Relaxed structures: Fm-3m NaF(100) on P63mc AlN(10-10)

3 cells of NaF(100) on 2 of AlN(10-10), with [011] along [1-210]; the film is strained by +3.1% and −3.5% in the plane and +0.3% along its normal. The learned potential PET-MAD placed the film on the substrate, for up to three pairs of terminations. DFT then relaxed up to 6 Å on each side of the interface, with the rest of the substrate held and the rest of the film rigid, and the same atoms of each slab alone.

The interface (28 Al, 24 F, 28 N and 24 Na atoms), relaxed in r2SCAN+rVV10:
104
Lattice="3.1016 0 0 0 9.9436 0 0 0 50.4" pbc="T T F"
N 3.1 3.088 7.425
N 3.1 8.06 7.425
Al 3.099 4.838 7.621
Al 3.099 9.81 7.621
Al 1.55 2.504 8.191
Al 1.55 7.476 8.191
N 1.548 0.605 8.254
N 1.548 5.576 8.254
N 1.55 3.065 10.065
Al 1.55 4.949 10.101
N 1.55 8.037 10.065
Al 1.55 9.921 10.101
Al 3.1 2.49 10.947
Al 3.1 7.461 10.947
N 3.1 0.586 10.951
N 3.1 5.558 10.951
N 0 3.066 12.745
Al 0 4.963 12.745
N 0 8.038 12.745
Al 0 9.935 12.745
N 1.551 0.58 13.641
Al 1.551 2.478 13.641
N 1.551 5.552 13.641
Al 1.551 7.449 13.641
N 1.551 3.066 15.431
Al 1.551 4.963 15.431
N 1.551 8.038 15.431
Al 1.551 9.935 15.431
N 0 0.58 16.327
Al 0 2.478 16.327
N 0 5.552 16.327
Al 0 7.449 16.327
N 0 3.066 18.117
Al 0 4.963 18.117
N 0 8.038 18.117
Al 0 9.935 18.117
N 1.551 0.58 19.013
Al 1.551 2.478 19.013
N 1.551 5.552 19.013
Al 1.551 7.449 19.013
N 1.551 3.068 20.807
Al 1.551 4.97 20.799
N 1.551 8.04 20.819
Al 1.551 9.938 20.809
N 0 0.573 21.692
Al 0 2.463 21.689
N 0 5.562 21.674
Al 0 7.457 21.713
Al 0 0.04 23.525
N 0 3.066 23.495
Al 0 4.959 23.463
N 0 8.049 23.558
Al 1.551 2.43 24.295
N 1.551 5.509 24.34
Al 1.551 7.326 24.312
N 1.551 0.606 24.392
F 1.552 3.109 26.05
F 1.552 7.626 26.12
Na 0.001 5.155 26.218
Na 0.001 9.264 26.238
Na 0.001 1.824 27.001
F 1.552 0.39 27.347
F 0.001 5.393 28.597
Na 1.552 7.181 28.794
Na 1.552 3.821 29.185
F 0.001 2.224 29.262
Na 1.551 0.362 29.401
F 0.001 8.641 29.353
Na 0.001 2.141 31.533
F 1.552 3.842 31.477
Na 0.001 5.476 31.544
F 1.552 7.034 31.533
Na 0.001 8.689 31.546
F 1.552 0.477 31.599
Na 1.552 0.467 33.833
F 0.001 2.125 33.833
Na 1.552 3.782 33.833
F 0.001 5.439 33.833
Na 1.552 7.096 33.833
F 0.001 8.754 33.833
F 1.552 0.467 36.112
Na 0.001 2.125 36.112
F 1.552 3.782 36.112
Na 0.001 5.439 36.112
F 1.552 7.096 36.112
Na 0.001 8.754 36.112
Na 1.552 0.467 38.39
F 0.001 2.125 38.39
Na 1.552 3.782 38.39
F 0.001 5.439 38.39
Na 1.552 7.096 38.39
F 0.001 8.754 38.39
F 1.56 0.47 40.679
Na 0.008 2.127 40.684
F 1.56 3.785 40.679
Na 0.008 5.442 40.684
F 1.56 7.099 40.679
Na 0.008 8.756 40.684
Na 1.553 0.464 42.959
F 0.003 2.122 42.995
Na 1.553 3.779 42.959
F 0.003 5.437 42.995
Na 1.553 7.093 42.959
F 0.003 8.751 42.995

The strained slab of Fm-3m NaF(100) alone (24 F and 24 Na atoms), relaxed in r2SCAN+rVV10:
48
Lattice="3.1016 0 0 0 9.9436 0 0 0 30.24" pbc="T T F"
F 1.554 0.472 7.107
Na 0.003 2.13 7.123
F 1.556 3.787 7.107
Na 0.005 5.445 7.125
F 1.556 7.102 7.107
Na 0.004 8.758 7.124
Na 1.553 0.474 9.403
F 0.005 2.131 9.408
Na 1.556 3.788 9.403
F 0.007 5.445 9.407
Na 1.557 7.102 9.404
F 0.005 8.759 9.408
F 1.56 0.474 11.697
Na 0.01 2.131 11.697
F 1.561 3.789 11.697
Na 0.012 5.444 11.698
F 1.561 7.102 11.698
Na 0.01 8.758 11.698
Na 1.555 0.476 13.988
F 0.004 2.133 13.988
Na 1.555 3.79 13.988
F 0.004 5.447 13.988
Na 1.555 7.105 13.988
F 0.004 8.762 13.988
F 1.555 0.476 16.266
Na 0.004 2.133 16.266
F 1.555 3.79 16.266
Na 0.004 5.447 16.266
F 1.555 7.105 16.266
Na 0.004 8.762 16.266
Na 1.555 0.476 18.545
F 0.004 2.133 18.545
Na 1.555 3.79 18.545
F 0.004 5.447 18.545
Na 1.555 7.105 18.545
F 0.004 8.762 18.545
F 1.563 0.478 20.833
Na 0.011 2.135 20.839
F 1.563 3.793 20.833
Na 0.011 5.45 20.839
F 1.563 7.107 20.833
Na 0.011 8.764 20.839
Na 1.556 0.472 23.113
F 0.006 2.13 23.15
Na 1.556 3.787 23.113
F 0.006 5.445 23.15
Na 1.556 7.101 23.113
F 0.006 8.759 23.15
